Relaxed surfaces of ZnAgF5 (C2/c)

Miller indices refer to the conventional cell with roughly a = 8.1 Å, b = 7.3 Å, c = 7.2 Å, beta = 123.0°. A slab's termination, or an adsorbate's site, needn't be the most stable one. Unless it was free, the lattice is the bulk crystal's, which may come from another functional.

A (100) slab (8 Ag, 40 F and 8 Zn atoms), relaxed in r2SCAN:
56
Lattice="7.5183 0 0 0 7.5991 0 0 0 27.0785" pbc="T T F"
F 2.775 0.201 7.135
F 6.534 7.398 7.135
F 0.97 1.894 8.248
F 4.729 5.705 8.248
Ag 5.142 0.002 8.402
F 3.277 3.437 8.431
F 7.036 4.162 8.431
Ag 1.383 7.597 8.402
F 5.561 1.9 8.525
F 1.802 5.699 8.525
Zn 1.394 3.777 8.62
Zn 5.154 3.822 8.62
F 3.74 0.216 9.767
F 7.499 7.383 9.767
F 1.438 3.58 10.618
F 5.197 4.019 10.618
F 7.042 1.954 11.675
F 3.282 5.645 11.675
Zn 0.004 0.002 11.789
F 1.883 0.43 11.836
F 5.642 7.169 11.836
Zn 3.763 7.597 11.789
Ag 0.002 3.805 11.927
Ag 3.761 3.794 11.927
F 4.222 1.933 12.115
F 0.462 5.666 12.115
F 2.329 3.567 13.222
F 6.088 4.032 13.222
F 0.031 0.232 13.857
F 3.79 7.367 13.857
F 5.656 1.866 14.964
F 1.897 5.733 14.964
Ag 6.117 0.005 15.151
F 0.476 3.369 15.243
F 4.235 4.23 15.243
Ag 2.358 7.594 15.151
Zn 2.355 3.797 15.29
Zn 6.114 3.802 15.29
F 2.836 1.846 15.403
F 6.595 5.753 15.403
F 0.921 0.219 16.461
F 4.68 7.38 16.461
F 6.137 3.584 17.312
F 2.378 4.015 17.312
Zn 0.965 0.023 18.458
Zn 4.724 7.576 18.458
F 6.6 0.363 18.647
F 4.317 1.9 18.554
F 0.557 5.699 18.554
F 2.841 7.236 18.647
Ag 0.976 3.802 18.676
Ag 4.735 3.797 18.676
F 1.389 1.906 18.83
F 5.148 5.693 18.83
F 7.103 3.599 19.944
F 3.344 4 19.944

A (20-1) slab (12 Ag, 60 F and 12 Zn atoms), relaxed in r2SCAN with the first 30 atoms held:
84
Lattice="7.2312 0 0 -0.7543 12.9311 0 0 0 26.6888" pbc="T T F"
F 0.855 1.038 11.296
F 4.093 7.503 11.296
F 4.238 4.8 11.883
F 0.245 11.266 11.883
F 3.233 2.264 11.997
F 6.471 8.73 11.997
Ag 4.976 3.073 12.32
Zn 2.98 6.306 12.32
Ag 0.984 9.539 12.32
Zn 6.219 12.772 12.32
F 6.72 3.882 12.644
F 2.727 10.348 12.644
F 5.715 1.346 12.757
F 1.722 7.812 12.757
F 1.867 5.109 13.344
F 5.106 11.574 13.344
F 6.746 6.449 13.931
F 2.753 12.914 13.931
F 0.79 0.22 14.045
F 4.029 6.686 14.045
Ag 2.294 1.417 14.368
Zn 0.298 4.65 14.368
Ag 5.533 7.882 14.368
Zn 3.537 11.115 14.368
F 3.799 2.614 14.692
F -0.194 9.079 14.692
F 1.081 2.851 14.806
F 4.32 9.316 14.806
F 5.96 4.191 15.393
F 1.967 10.656 15.393
F 5.718 3.756 6.768
F 2.437 8.221 7.604
F 0.314 10.956 7.77
F 4.867 11.795 7.776
F 1.439 5.662 7.882
F 6.366 1.427 8.145
Ag -0.707 12.664 8.111
Ag 3.136 6.435 8.193
Zn 5.102 3.057 8.269
Zn 1.174 9.404 8.393
F 1.727 0.621 8.526
F 4.87 7.247 8.526
F 3.872 4.71 8.631
F 4.025 2.011 9.362
F 0.091 8.296 9.407
F 1.663 3.302 9.774
F 5.018 9.791 9.832
F 6.186 3.578 9.917
F 2.26 10.047 9.889
Zn 2.394 1.492 10.241
Ag 0.469 4.746 10.236
Ag 3.787 11.23 10.226
Zn 5.648 7.897 10.272
F 5.29 12.404 10.539
F 1.971 5.94 10.586
F 2.556 12.644 10.671
F 6.471 6.136 10.761
F 6.104 1.447 15.896
F 2.057 7.868 16.039
F 4.295 11.858 16.098
F 1.071 5.296 16.158
Zn 4.911 3 16.43
Zn 0.875 9.457 16.435
Ag 6.031 12.659 16.419
Ag 2.79 6.138 16.499
F 1.292 0.568 16.777
F 4.505 6.985 16.801
F 3.53 4.388 16.909
F -0.439 10.951 16.873
F 3.843 1.644 17.291
F -0.355 8.264 17.311
F 4.555 9.596 18.069
F 5.963 3.196 18.155
F 1.845 9.861 18.165
Zn 2.348 1.208 18.293
Zn 5.485 7.746 18.423
F 6.373 5.884 18.519
Ag 3.352 11.036 18.497
Ag 0.264 4.321 18.578
F 4.822 12.202 18.802
F 1.343 2.654 18.942
F 1.761 5.421 18.929
F 2.081 12.473 19.078
F 4.597 7.52 19.933
